Relaxed point defects in BiInK2S4 (P2/c)

Each is one defect in a periodic cell, named by the atoms that it adds and removes. Nearby atoms may have rearranged, and its site needn't be the most stable one. Unless it was free, the lattice is the bulk crystal's, which may come from another functional.

Bi in place of one S atom (Bi7In6K12S23, charge -1), relaxed in r2SCAN+rVV10:
48
Lattice="-2.0781 -8.0407 6.5808 7.6614 -8.0407 -0.0229 5.5833 8.0407 6.5579" pbc="T T T"
Bi 7.173 -6.983 1.603
K 3.295 -5.021 1.613
K 3.31 -0.96 1.622
S 8.202 -4.932 3.099
S 0.612 -1.109 3.126
S 0.503 -4.941 3.243
S 5.007 -3.078 3.224
S 4.885 1.273 3.334
S 4.993 -6.86 3.438
K 10.121 -3.051 4.733
In 6.098 -13.038 4.896
Bi 6.115 -9.073 4.942
K 2.272 -7.012 4.936
In 6.057 -5.009 4.876
K 2.283 -3.011 4.9
Bi 6.05 -1.035 4.88
K 2.231 1.057 4.889
In 6.103 2.996 4.927
S 7.232 -7.053 6.431
S -0.413 -6.897 6.439
S 7.204 1.07 6.424
S 7.102 -11.12 6.473
S 7.142 4.908 6.527
S 4.026 -12.998 6.58
S 3.919 -4.987 6.6
Bi 7.352 -3.1 6.567
S 4.042 3.09 6.612
S 3.907 -9.167 6.676
S 11.593 -1.144 6.701
S 3.836 -1.041 6.709
K 1.221 -4.915 8.147
In 5.015 -11.072 8.192
K 8.861 -9.084 8.212
Bi 4.99 -6.976 8.209
In 5.016 -3.06 8.214
Bi 5.061 0.984 8.21
In 5.053 4.983 8.205
K 8.999 -5.245 8.303
K 9.006 -0.871 8.354
S 6.149 -9.165 9.682
S 6.224 -1.035 9.785
S 6.081 -5.039 9.874
S 3.075 -3.064 9.891
S 10.651 -3.147 9.862
S 10.569 -7.01 10.059
K 7.845 -3.066 11.447
K 7.824 -7.124 11.521
Bi 4.078 -1.038 11.536

Bi in place of one K atom (Bi7In6K11S24, charge +2), loosely relaxed in r2SCAN+rVV10:
48
Lattice="-2.0781 -8.0407 6.5808 7.6614 -8.0407 -0.0229 5.5833 8.0407 6.5579" pbc="T T T"
Bi 7.209 -7.058 1.615
K 3.336 -5.095 1.571
K 3.378 -1.138 1.635
S 8.556 -4.92 3.046
S 0.665 -1.117 3.113
S 0.538 -4.969 3.238
S 5.194 -3.289 3.306
S 4.766 1.239 3.294
S 5.081 -6.965 3.446
In 6.129 -13.009 4.845
K 2.331 -3.023 4.846
Bi 6.154 -9.037 4.873
K 2.341 -7.089 4.871
Bi 6.055 -1.077 4.918
In 6.034 3.022 4.905
K 9.914 -2.958 4.98
K 2.238 1.004 5.006
In 5.877 -5.011 5.09
S 7.181 1.062 6.314
S 7.161 -6.809 6.417
S 7.296 -11.205 6.544
S -0.215 -6.856 6.536
S 7.051 -3.063 6.464
S 7.12 4.888 6.472
S 4.166 -12.986 6.602
S 4.03 3.118 6.633
S 3.993 -9.203 6.677
S 3.87 -4.922 6.691
S 3.902 -1.132 6.738
S 11.654 -1.053 6.72
Bi 0.938 -5.055 8.149
In 5.124 -11.075 8.169
K 8.866 -8.964 8.205
Bi 4.986 -7.007 8.237
K 8.883 -4.954 8.225
In 5.007 -3.012 8.232
K 8.893 -1.003 8.176
Bi 5.052 1.027 8.202
In 5.113 4.975 8.208
S 6.147 -9.148 9.689
S 6.189 -1.143 9.685
S 5.997 -4.925 9.777
S 2.914 -3.029 9.933
S 10.714 -3.046 9.887
S 10.599 -6.91 10.018
K 7.856 -7.015 11.451
K 7.871 -3.082 11.471
Bi 4.024 -1.121 11.453

Bi in place of one K atom (Bi7In6K11S24, charge +1, atomic moments summing to 0.7 μB), relaxed in r2SCAN+rVV10:
48
Lattice="-2.0781 -8.0407 6.5808 7.6614 -8.0407 -0.0229 5.5833 8.0407 6.5579" pbc="T T T"
Bi 7.139 -7.019 1.61
K 3.339 -4.976 1.589
K 3.336 -1.022 1.672
S 8.465 -4.866 2.995
S 0.618 -1.117 3.129
S 0.525 -4.941 3.215
S 5.031 -6.835 3.373
S 5.181 -3.182 3.354
S 4.997 1.079 3.473
In 6.093 -12.998 4.83
Bi 6.102 -9.079 4.878
K 2.327 -7.05 4.86
K 2.277 -3.042 4.925
Bi 6.13 -1.057 4.945
K 2.27 1.01 4.931
K 9.92 -2.999 4.968
In 6.119 3.008 4.953
In 5.875 -5.013 5.088
S 7.15 -11.076 6.415
S 7.19 -6.881 6.358
S -0.308 -6.79 6.424
S 7.264 1.094 6.416
S 7.095 -3.163 6.52
S 7.133 4.94 6.491
S 4.104 -12.975 6.592
S 4.054 3.106 6.613
S 3.932 -9.164 6.714
S 3.887 -4.958 6.72
S 3.948 -1.133 6.715
S 11.626 -1.063 6.709
In 5.103 -11.044 8.149
K 8.892 -9.083 8.157
Bi 0.919 -5.224 8.204
K 8.888 -5.038 8.202
In 5.041 -3.043 8.218
K 8.893 -1.006 8.19
Bi 5.072 1.034 8.199
In 5.094 4.99 8.202
Bi 5.049 -7.037 8.258
S 6.219 -9.144 9.69
S 6.186 -1.143 9.691
S 6.049 -4.933 9.804
S 10.661 -3.088 9.834
S 2.958 -3.087 9.94
S 10.576 -6.947 9.974
Bi 4.006 -1.116 11.441
K 7.874 -7.013 11.469
K 7.87 -3.055 11.472

In in place of one S atom (Bi6In7K12S23, charge +1), loosely relaxed in r2SCAN+rVV10:
48
Lattice="-2.0781 -8.0407 6.5808 7.6614 -8.0407 -0.0229 5.5833 8.0407 6.5579" pbc="T T T"
K 3.292 -5.062 1.532
K 3.322 -0.928 1.544
Bi 7.177 -7.007 1.572
S 5.084 -3.045 3.013
S 8.256 -4.922 3.071
S 0.64 -1.119 3.094
S 0.464 -5.016 3.188
S 4.958 -6.954 3.294
S 5.035 1.192 3.33
In 6.122 -5.054 4.513
Bi 6.136 -0.907 4.578
K 2.319 -3.084 4.749
K 2.326 1.011 4.813
In 6.101 -13.054 4.87
Bi 6.176 -9.056 4.85
K 2.32 -6.947 4.936
K 9.871 -3.074 4.932
In 6.076 2.965 5.117
S 7.307 -6.826 6.285
S 7.186 -11.121 6.39
S -0.405 -6.876 6.444
S 4.032 -5.024 6.438
S 4.034 -1.145 6.41
S 7.191 0.961 6.46
S 4.102 -12.99 6.569
In 5.877 -3.154 6.601
S 7.069 4.932 6.589
S 4.032 -9.016 6.694
S 3.976 3.011 6.686
S 11.512 -1.171 6.781
In 5.152 -11.037 8.069
K 9.045 -9.077 8.058
Bi 5.187 -6.931 8.068
K 1.334 -4.902 8.133
Bi 5.025 0.936 8.219
K 8.812 -5.014 8.3
K 8.809 -1.044 8.303
In 5.036 4.96 8.25
In 5.301 -3.058 9.172
S 6.332 -9.142 9.546
S 10.641 -3.087 9.9
S 10.514 -6.976 9.997
S 2.983 -3.132 10.104
S 6.257 -0.93 10.079
S 6.188 -5.128 10.231
K 7.903 -7.185 11.595
K 7.919 -2.987 11.681
Bi 3.947 -0.959 11.671

In in place of one S atom (Bi6In7K12S23, charge +3), loosely relaxed in r2SCAN+rVV10:
48
Lattice="-2.0781 -8.0407 6.5808 7.6614 -8.0407 -0.0229 5.5833 8.0407 6.5579" pbc="T T T"
Bi 7.177 -7.107 1.515
K 3.36 -4.956 1.649
K 3.35 -1.034 1.695
S 8.272 -5.012 3.147
S 0.609 -1.15 3.143
S 4.848 -7.187 3.217
S 0.51 -4.985 3.254
S 5.034 1.237 3.383
S 5.262 -3.215 3.487
In 6.123 -5.51 4.419
Bi 6.322 -0.574 4.678
In 6.109 -13.052 4.928
Bi 6.11 -9.218 4.88
K 2.295 -3.059 4.885
K 2.353 0.954 4.926
K 2.308 -7.055 4.962
K 9.792 -3.061 4.993
In 6.071 3.16 5.051
In 6.185 -3.159 6.201
S 7.275 -6.834 6.292
S -0.398 -6.956 6.443
S 7.299 1.205 6.357
S 7.17 -11.152 6.493
S 4.189 -4.906 6.511
S 4.084 -12.986 6.626
S 7.119 4.985 6.563
S 11.554 -1.131 6.698
S 4.013 3.085 6.679
S 3.991 -9.153 6.802
S 4.134 -1.359 6.792
Bi 5.175 -6.922 8.039
K 8.968 -9.036 8.127
K 1.292 -4.993 8.128
K 8.795 -1.108 8.122
In 5.135 -11.117 8.196
K 8.863 -4.982 8.227
In 5.068 4.978 8.241
Bi 5.072 1.067 8.289
In 4.768 -2.871 8.786
S 6.301 -9.057 9.655
S 6.023 -4.814 9.801
S 6.212 -1.064 9.819
S 10.659 -3.123 9.899
S 10.584 -6.921 9.954
S 2.744 -3.094 10.113
K 7.928 -6.96 11.469
K 7.878 -3.007 11.559
Bi 3.983 -0.959 11.626

In in place of one S atom (Bi6In7K12S23, charge -1), loosely relaxed in r2SCAN+rVV10:
48
Lattice="-2.0781 -8.0407 6.5808 7.6614 -8.0407 -0.0229 5.5833 8.0407 6.5579" pbc="T T T"
Bi 7.175 -7.017 1.533
K 3.321 -4.955 1.645
K 3.339 -0.92 1.635
S 8.327 -5.01 2.964
S 0.603 -1.128 3.096
S 0.482 -4.922 3.234
S 5.124 -3.022 3.239
S 4.89 1.421 3.226
S 4.974 -6.953 3.327
In 6.318 -5.311 4.747
K 9.909 -3.119 4.827
Bi 6.18 -0.921 4.753
K 2.319 1.003 4.823
In 6.071 -13.048 4.853
Bi 6.107 -9.128 4.892
K 2.322 -6.947 4.941
K 2.363 -3.005 4.866
In 6.059 3.004 4.978
S 7.092 -11.135 6.402
S 7.338 -7.202 6.391
S -0.408 -6.885 6.409
In 6.656 -3.181 6.4
S 7.211 1.133 6.47
S 7.09 4.944 6.543
S 4.036 -12.983 6.582
S 4.009 -4.966 6.571
S 3.979 -1.035 6.607
S 3.982 3.065 6.637
S 3.938 -9.105 6.689
S 11.509 -1.191 6.698
K 1.281 -4.826 8.03
K 8.993 -9.134 8.149
In 5.076 -11.046 8.186
Bi 4.996 -6.906 8.16
K 8.812 -5.147 8.219
K 8.824 -0.988 8.239
Bi 5.036 0.969 8.185
In 5.023 4.969 8.221
In 5.168 -3.039 8.663
S 6.299 -9.174 9.612
S 10.572 -3.152 9.822
S 6.236 -0.946 9.937
S 10.509 -6.966 9.994
S 6.129 -5.083 10.039
S 3.016 -3.052 9.994
K 7.848 -3.02 11.545
K 7.85 -7.139 11.553
Bi 4.003 -0.99 11.583

In in place of one S atom (Bi6In7K12S23, charge -3), loosely relaxed in r2SCAN+rVV10:
48
Lattice="-2.0781 -8.0407 6.5808 7.6614 -8.0407 -0.0229 5.5833 8.0407 6.5579" pbc="T T T"
Bi 7.184 -6.951 1.609
K 3.297 -5.037 1.605
K 3.316 -0.874 1.609
S 8.267 -4.905 2.99
S 4.944 -3.023 3.118
S 0.635 -1.084 3.128
S 0.525 -4.914 3.243
S 4.799 1.389 3.306
S 5.006 -6.846 3.413
K 10.107 -3.074 4.747
In 6.109 -13.032 4.882
K 2.287 -6.994 4.9
In 6.054 -4.946 4.947
K 2.329 -2.987 4.897
Bi 6.081 -1.144 4.931
K 2.182 1.135 4.892
In 6.1 2.956 4.926
Bi 6.116 -9.032 4.958
S 7.088 -11.103 6.439
S -0.4 -6.857 6.423
S 7.252 -7.194 6.533
S 7.194 1.04 6.461
S 7.171 4.915 6.538
S 4.011 -13.003 6.557
S 3.892 -9.177 6.632
S 3.79 -5.082 6.616
In 7.393 -3.12 6.579
S 4.065 3.107 6.629
S 11.624 -1.159 6.708
S 3.746 -0.918 6.671
K 1.205 -4.833 8.115
In 5.07 -3.088 8.125
In 4.99 -11.053 8.192
Bi 5.052 0.95 8.193
In 5.068 4.988 8.219
K 8.871 -9.141 8.271
Bi 4.917 -6.964 8.256
K 8.978 -5.28 8.293
K 9.01 -0.916 8.343
S 6.149 -9.203 9.687
S 6.277 -0.938 9.844
S 10.653 -3.174 9.855
S 3.129 -3.06 9.918
S 6.118 -5.181 9.965
S 10.556 -7.024 10.08
K 7.83 -3.081 11.395
Bi 4.117 -1.048 11.521
K 7.817 -7.212 11.563

In in place of one S atom (Bi6In7K12S23, charge +2, atomic moments summing to 0.6 μB), relaxed in r2SCAN+rVV10:
48
Lattice="-2.0781 -8.0407 6.5808 7.6614 -8.0407 -0.0229 5.5833 8.0407 6.5579" pbc="T T T"
Bi 7.178 -7.053 1.554
K 3.321 -5.011 1.595
K 3.348 -0.993 1.645
S 8.212 -4.954 3.139
S 0.623 -1.132 3.112
S 4.888 -7.121 3.211
S 0.487 -4.998 3.224
S 5.168 -3.128 3.267
S 5.039 1.257 3.326
In 6.038 -5.324 4.482
Bi 6.204 -0.739 4.628
Bi 6.145 -9.151 4.846
K 2.285 -3.043 4.821
K 2.329 1.027 4.815
In 6.116 -13.055 4.901
K 2.317 -7.002 4.938
K 9.843 -3.055 4.928
In 6.063 3.03 5.109
S 7.29 -6.807 6.263
S 4.155 -4.99 6.333
S 7.167 -11.134 6.445
S 7.221 1.066 6.437
S -0.391 -6.921 6.454
In 5.868 -3.017 6.513
S 4.024 -1.078 6.459
S 4.097 -12.992 6.599
S 7.097 4.947 6.568
S 11.55 -1.166 6.741
S 3.982 3.055 6.691
S 4.012 -9.078 6.751
In 5.129 -11.078 8.146
K 9.032 -9.049 8.069
Bi 5.208 -6.958 8.057
K 1.332 -4.926 8.094
K 8.792 -1.116 8.175
Bi 5.019 0.996 8.233
K 8.835 -5.01 8.269
In 5.065 4.961 8.255
In 5.191 -3.048 9.142
S 6.329 -9.089 9.562
S 10.648 -3.103 9.901
S 10.54 -6.95 9.995
S 6.265 -0.978 9.965
S 6.177 -5.082 10.106
S 2.919 -3.117 10.083
K 7.923 -7.111 11.579
K 7.924 -3.002 11.637
Bi 3.964 -0.951 11.656

In in place of one S atom (Bi6In7K12S23, charge -2, atomic moments summing to 0.6 μB), loosely relaxed in r2SCAN+rVV10:
48
Lattice="-2.0781 -8.0407 6.5808 7.6614 -8.0407 -0.0229 5.5833 8.0407 6.5579" pbc="T T T"
Bi 7.18 -6.971 1.584
K 3.313 -4.985 1.623
K 3.316 -0.902 1.607
S 8.27 -4.939 2.994
S 0.623 -1.101 3.116
S 0.502 -4.91 3.229
S 5.017 -2.998 3.183
S 4.853 1.339 3.313
S 4.989 -6.879 3.393
K 10.068 -3.077 4.749
Bi 6.115 -1.011 4.842
In 6.093 -13.035 4.863
Bi 6.115 -9.078 4.927
K 2.281 -6.997 4.903
In 6.077 -5.07 4.908
K 2.337 -3.003 4.894
K 2.215 1.085 4.867
In 6.097 2.993 4.942
S 7.099 -11.124 6.424
S -0.414 -6.878 6.408
S 7.268 -7.183 6.481
In 7.195 -3.094 6.489
S 7.213 1.103 6.452
S 7.145 4.933 6.523
S 4.021 -12.997 6.564
S 3.835 -5.076 6.612
S 3.855 -0.962 6.623
S 4.034 3.095 6.622
S 3.91 -9.17 6.652
S 11.585 -1.161 6.694
K 1.216 -4.878 8.109
In 5.028 -11.064 8.185
K 8.927 -9.137 8.199
Bi 4.968 -6.975 8.205
Bi 5.058 0.958 8.186
In 5.048 4.991 8.203
K 8.914 -5.206 8.252
In 5.082 -3.135 8.269
K 8.957 -0.919 8.307
S 6.209 -9.18 9.639
S 10.623 -3.155 9.837
S 6.25 -0.96 9.847
S 3.092 -3.073 9.917
S 10.542 -6.993 10.02
S 6.115 -5.145 9.957
K 7.83 -3.067 11.438
K 7.837 -7.176 11.541
Bi 4.08 -1.022 11.522

In in place of one S atom (Bi6In7K12S23, charge +4, atomic moments summing to 0.6 μB), loosely relaxed in r2SCAN+rVV10:
48
Lattice="-2.0781 -8.0407 6.5808 7.6614 -8.0407 -0.0229 5.5833 8.0407 6.5579" pbc="T T T"
Bi 7.185 -7.083 1.504
K 3.342 -5.009 1.589
K 3.372 -1.04 1.629
S 8.194 -4.958 3.098
S 0.652 -1.098 3.086
S 4.881 -7.133 3.232
S 0.53 -4.955 3.243
S 5.147 -3.114 3.294
S 5.076 1.06 3.518
In 5.98 -5.257 4.326
In 6.166 -13.043 4.943
Bi 6.169 -9.145 4.876
K 2.296 -7.042 4.907
K 2.307 -2.989 4.869
Bi 6.15 -0.937 4.877
K 2.273 1.052 4.892
K 9.768 -3.045 4.969
In 6.083 3.08 5.019
S 7.21 -6.516 6.327
S -0.391 -6.993 6.432
S 7.23 1.133 6.379
S 7.193 -11.139 6.49
S 7.165 4.907 6.507
S 4.1 -12.986 6.57
S 4.167 -4.732 6.613
S 4.022 -9.104 6.716
S 11.61 -1.15 6.684
S 3.887 -1.013 6.741
S 4.05 3.101 6.695
In 6.736 -3.931 6.957
In 5.112 -11.077 8.13
K 8.851 -1.087 8.109
K 8.822 -8.973 8.182
Bi 5.094 -6.969 8.171
K 1.27 -5.071 8.176
In 5.137 5.003 8.229
Bi 5.081 1.068 8.263
K 9.208 -5.098 8.43
In 4.491 -2.774 8.484
S 6.115 -4.726 9.59
S 6.137 -1.144 9.613
S 6.176 -9.073 9.683
S 10.737 -3.018 9.948
S 10.664 -6.993 10.043
S 2.729 -3.156 10.11
K 7.88 -6.981 11.467
K 7.885 -2.979 11.504
Bi 4.027 -1.044 11.606

In in place of one K atom (Bi6In7K11S24, charge +2), loosely relaxed in r2SCAN+rVV10:
48
Lattice="-2.0781 -8.0407 6.5808 7.6614 -8.0407 -0.0229 5.5833 8.0407 6.5579" pbc="T T T"
Bi 7.212 -7.083 1.607
K 3.333 -5.138 1.558
K 3.399 -1.138 1.635
S 4.529 1.547 3.03
S 8.46 -4.965 3.128
S 0.687 -1.12 3.115
S 0.56 -4.979 3.228
S 5.172 -3.315 3.29
S 5.08 -7.052 3.493
In 6.195 -13.058 4.899
Bi 6.183 -9.06 4.897
K 2.337 -7.088 4.936
K 2.326 -3.048 4.867
K 9.931 -2.974 4.93
Bi 6.06 -1.111 4.892
In 6.005 3.114 4.877
In 5.919 -5.013 5.044
K 2.232 1.002 5.017
S 7.132 1.087 6.223
S 7.058 -2.993 6.426
S 7.145 -6.773 6.473
S 7.138 4.897 6.477
S 4.184 -12.984 6.603
S -0.233 -6.891 6.56
S 4.024 3.129 6.627
S 7.452 -11.36 6.699
S 4.045 -9.239 6.689
S 3.917 -4.913 6.658
S 3.901 -1.123 6.724
S 11.646 -1.084 6.708
In 5.169 -11.124 8.213
K 8.873 -8.97 8.213
Bi 4.966 -6.965 8.193
In 0.744 -5.214 8.221
K 8.902 -4.902 8.234
In 4.984 -2.986 8.232
K 8.907 -0.996 8.17
Bi 5.053 1.036 8.19
In 5.13 4.979 8.211
S 6.147 -9.148 9.695
S 6.207 -1.127 9.672
S 5.981 -4.903 9.76
S 10.764 -3.054 9.943
S 2.929 -2.97 9.931
S 10.609 -6.895 10.006
K 7.857 -7.015 11.434
K 7.879 -3.075 11.477
Bi 4.042 -1.085 11.461

In in place of one K atom (Bi6In7K11S24, charge +1, atomic moments summing to 0.7 μB), relaxed in r2SCAN+rVV10:
48
Lattice="-2.0781 -8.0407 6.5808 7.6614 -8.0407 -0.0229 5.5833 8.0407 6.5579" pbc="T T T"
Bi 7.193 -7.054 1.615
K 3.326 -5.08 1.595
K 3.352 -1.089 1.623
S 8.353 -4.951 3.147
S 0.658 -1.132 3.128
S 0.534 -4.965 3.234
S 5.134 -3.212 3.296
S 4.765 1.283 3.254
S 5.052 -6.974 3.447
In 6.15 -13.041 4.907
Bi 6.151 -9.078 4.908
K 2.327 -7.044 4.935
K 2.288 -3.057 4.924
K 9.937 -2.998 4.909
Bi 6.066 -1.056 4.886
In 6.04 3.05 4.882
In 6.046 -5.008 4.974
K 2.247 1 4.976
S 7.185 1.094 6.308
S 7.209 -6.859 6.44
S 7.098 -3.022 6.442
S -0.273 -6.858 6.539
S 7.127 4.898 6.478
S 4.113 -12.998 6.609
S 7.248 -11.215 6.577
S 3.994 -4.922 6.627
S 4.027 3.114 6.624
S 3.98 -9.198 6.686
S 3.91 -1.117 6.72
S 11.633 -1.097 6.696
In 5.101 -11.094 8.193
K 8.882 -9.028 8.21
Bi 5.012 -6.98 8.191
In 0.905 -5.112 8.244
K 8.893 -4.949 8.209
In 5.024 -3.016 8.198
K 8.908 -0.994 8.179
Bi 5.057 1.033 8.196
In 5.101 4.981 8.207
S 6.158 -9.148 9.691
S 6.203 -1.132 9.677
S 6.029 -4.919 9.767
S 10.713 -3.077 9.907
S 2.955 -3.034 9.914
S 10.595 -6.91 10.007
K 7.856 -7.025 11.446
K 7.869 -3.069 11.475
Bi 4.043 -1.083 11.476

In in place of one Bi atom (Bi5In7K12S24, charge -2), relaxed in r2SCAN+rVV10:
48
Lattice="-2.0781 -8.0407 6.5808 7.6614 -8.0407 -0.0229 5.5833 8.0407 6.5579" pbc="T T T"
In 7.137 -6.996 1.615
K 3.361 -5.015 1.628
K 3.261 -0.988 1.627
S 0.479 -4.955 3.201
S 0.651 -1.25 3.223
S 8.154 -4.824 3.28
S 5.039 -3.065 3.324
S 4.973 1.112 3.406
S 4.901 -6.919 3.529
Bi 6.135 -9.046 4.849
K 2.271 -7.05 4.918
In 6.109 -5.014 4.867
K 9.944 -3.047 4.883
Bi 6.096 -1.051 4.904
K 2.235 1.004 4.851
In 6.104 3.05 4.904
In 6.087 -13.037 4.952
K 2.274 -3.12 4.959
S -0.363 -6.93 6.301
S 7.268 -6.935 6.411
S 7.236 1.119 6.417
S 4.005 -12.849 6.514
S 7.151 -11.132 6.515
S 7.126 -3.096 6.498
S 7.147 4.936 6.494
S 4.063 -4.946 6.624
S 11.582 -1.241 6.611
S 4.039 3.063 6.588
S 3.897 -1.097 6.669
S 3.933 -9.136 6.757
In 5.059 -11.126 8.181
K 8.894 -9.062 8.195
Bi 5.08 -7.023 8.194
K 1.176 -5.044 8.213
K 8.898 -4.992 8.182
In 5.065 -3.048 8.21
K 8.944 -0.979 8.185
Bi 5.053 1.024 8.201
In 5.068 5.025 8.201
S 6.205 -9.124 9.706
S 6.202 -1.109 9.658
S 6.118 -4.964 9.835
S 2.998 -3.126 9.885
S 10.658 -3.091 9.86
S 10.523 -6.934 9.964
K 7.844 -2.957 11.448
K 7.892 -7.03 11.545
Bi 3.999 -0.995 11.548

One K vacancy (Bi12In12K23S48, charge -1), relaxed in r2SCAN+rVV10:
95
Lattice="9.7395 8.0407 -6.6038 9.7395 -8.0407 -6.6038 -13.2447 0 -6.535" pbc="T T T"
Bi 5.692 1.052 -18.1
S 6.834 -1.109 -16.621
S 3.647 -3.101 -16.386
S 3.51 1.097 -16.284
Bi 12.345 -1.006 -14.855
K 8.52 1.061 -14.915
Bi 4.675 -1.026 -14.811
K 0.831 0.977 -14.772
In 4.652 3.047 -14.831
K 0.834 5.021 -14.785
K 0.784 -3.11 -14.679
S -1.911 -6.904 -13.293
S -1.868 1.106 -13.279
S 5.81 1.128 -13.334
S 13.468 1.116 -13.333
S -2.016 -3.121 -13.181
S 5.734 -3.068 -13.219
S -1.965 4.958 -13.181
S 2.683 -4.94 -13.107
S 2.62 3.101 -13.109
S 10.29 3.081 -13.118
S 2.517 -1.124 -13.004
S 10.176 -1.1 -13.038
In 11.303 -3.044 -11.552
K 7.471 -5.003 -11.544
In -4.055 -3.058 -11.49
In 3.665 -3.055 -11.523
K -0.195 -1.122 -11.508
K 7.481 -0.968 -11.539
K 15.118 -1.013 -11.54
Bi -4.034 1.026 -11.485
Bi 3.64 1.026 -11.526
Bi 11.293 1.024 -11.521
K -0.196 3.037 -11.506
K 7.477 3.045 -11.546
In -4.038 5.002 -11.493
In 3.644 5.004 -11.515
K -0.197 7.176 -11.505
S -2.909 -1.121 -10.009
S 4.776 -1.109 -10.038
S 12.426 -1.147 -10.026
S 4.781 6.915 -10.028
S -3.075 -4.941 -9.907
S 4.7 -4.949 -9.921
S 9.233 -3.098 -9.85
S -3.011 3.1 -9.904
S 4.661 3.093 -9.94
S 12.322 3.099 -9.934
S -6.124 -3.069 -9.792
S 1.626 -3.122 -9.832
S 9.237 4.936 -9.837
S 1.571 4.955 -9.83
S 1.515 -6.906 -9.718
S -6.205 1.124 -9.677
S 1.473 1.102 -9.734
S 9.134 1.131 -9.733
K -1.176 -3.114 -8.336
Bi 2.597 -1.061 -8.251
K 6.426 -7.063 -8.239
In 2.612 -5.001 -8.234
In 10.239 -5 -8.242
K 6.426 -3.027 -8.238
Bi 10.256 -1.062 -8.227
Bi -5.067 -1.025 -8.204
K -1.225 0.975 -8.239
K 6.426 0.998 -8.238
In -5.046 3.05 -8.184
In 2.598 3.049 -8.239
In 10.255 3.049 -8.239
K -1.228 5.021 -8.23
K 6.426 4.986 -8.24
K -8.915 1.066 -8.092
S -3.908 1.103 -6.728
S 3.717 1.135 -6.745
S 8.152 -4.951 -6.557
S -4.044 -3.1 -6.626
S 3.62 -3.095 -6.627
S 3.615 4.937 -6.64
S 0.428 -1.152 -6.451
S 0.531 3.098 -6.544
S 8.19 3.091 -6.539
S -7.225 -1.114 -6.392
S 8.077 -1.114 -6.438
S 8.075 6.909 -6.45
Bi 1.558 1.024 -4.955
K 5.381 -5.004 -4.933
In 1.55 -3.044 -4.924
K -2.266 -1.013 -4.941
K 5.373 -0.968 -4.94
Bi -6.088 1.052 -4.907
K 5.376 3.042 -4.933
S 2.678 -1.095 -3.439
S 2.562 3.082 -3.359
S -0.617 1.112 -3.145
Bi 0.507 -1.006 -1.626

K in place of one In atom (Bi12In11K25S48, charge -2), relaxed in r2SCAN+rVV10:
96
Lattice="9.7395 8.0407 -6.6038 9.7395 -8.0407 -6.6038 -13.2447 0 -6.535" pbc="T T T"
Bi 5.712 1.085 -18.1
S 6.825 -1.146 -16.588
S 3.656 -3.102 -16.408
S 3.529 1.102 -16.304
K 0.924 -3.034 -14.904
Bi 4.683 -1.028 -14.816
Bi 12.336 -1.012 -14.831
K 0.84 0.991 -14.802
In 4.664 3.051 -14.822
K 8.519 0.894 -14.715
K 0.763 5.012 -14.689
S -1.75 -3.1 -13.443
S 13.494 1.134 -13.374
S -1.84 -6.936 -13.295
S -1.849 1.118 -13.297
S 5.758 1.08 -13.256
S 5.693 -3.085 -13.208
S -1.966 4.943 -13.187
S 2.601 -4.939 -13.106
S 2.586 3.053 -13.069
S 10.283 3.119 -13.147
S 2.487 -1.126 -12.992
S 10.191 -1.141 -13.003
K 15.157 -0.974 -11.601
K 7.478 3.054 -11.579
K -0.261 -4.982 -11.487
K 7.455 -4.981 -11.48
K -4.025 -3.03 -11.495
In 3.628 -3.044 -11.513
In 11.341 -3.047 -11.519
K -0.25 -1.021 -11.508
K 7.474 -1.002 -11.49
Bi -4.025 0.995 -11.498
Bi 3.614 1.011 -11.511
Bi 11.312 1.041 -11.538
K -0.223 3.018 -11.469
In -4.025 4.989 -11.494
In 3.594 4.999 -11.543
K -0.223 7.068 -11.462
S 12.459 -1.089 -10.107
S 4.742 6.905 -10.055
S 4.763 -1.143 -10.014
S 4.632 3.125 -9.96
S 12.332 3.107 -9.953
S 4.653 -4.921 -9.914
S 9.25 -3.103 -9.856
S -3.012 3.121 -9.89
S 9.241 4.95 -9.853
S 1.563 -3.097 -9.824
S -2.814 -0.843 -9.797
S 9.158 1.155 -9.805
S 1.549 4.946 -9.8
S 1.441 -6.915 -9.689
S -2.939 -5.199 -9.702
S -6.203 1.117 -9.688
S 1.441 1.107 -9.679
S -6.301 -3.095 -9.548
K 6.412 1.102 -8.358
K 6.416 -7.144 -8.344
K -1.269 -3.037 -8.259
In 10.245 3.034 -8.251
K 6.432 4.996 -8.269
In 2.598 -4.99 -8.23
In 10.268 -4.992 -8.237
K 6.466 -3.03 -8.198
Bi -5.063 -1.061 -8.23
Bi 10.258 -1.064 -8.225
Bi 2.597 -1.036 -8.228
K -8.892 0.992 -8.188
In -5.051 3.035 -8.203
In 2.594 3.043 -8.229
K -1.239 5.001 -8.189
K -1.218 1.1 -8.1
S 8.134 -5.19 -6.753
S 3.751 1.112 -6.779
S 8.01 -0.841 -6.659
S -3.965 1.161 -6.652
S 3.644 4.945 -6.657
S -4.053 -3.101 -6.6
S 3.632 -3.094 -6.636
S 8.205 3.12 -6.565
S 0.557 3.122 -6.498
S 8.109 6.888 -6.473
S 0.431 -1.146 -6.443
S -7.266 -1.089 -6.35
K 5.454 -4.979 -4.97
K -2.281 -1.001 -4.967
K 5.418 3.017 -4.987
In 1.568 -3.042 -4.945
K 5.446 -1.016 -4.948
Bi -6.118 1.041 -4.922
Bi 1.579 1.011 -4.945
S 2.709 -1.12 -3.466
S 2.608 3.052 -3.387
S -0.567 1.082 -3.202
Bi 0.511 -1.026 -1.642
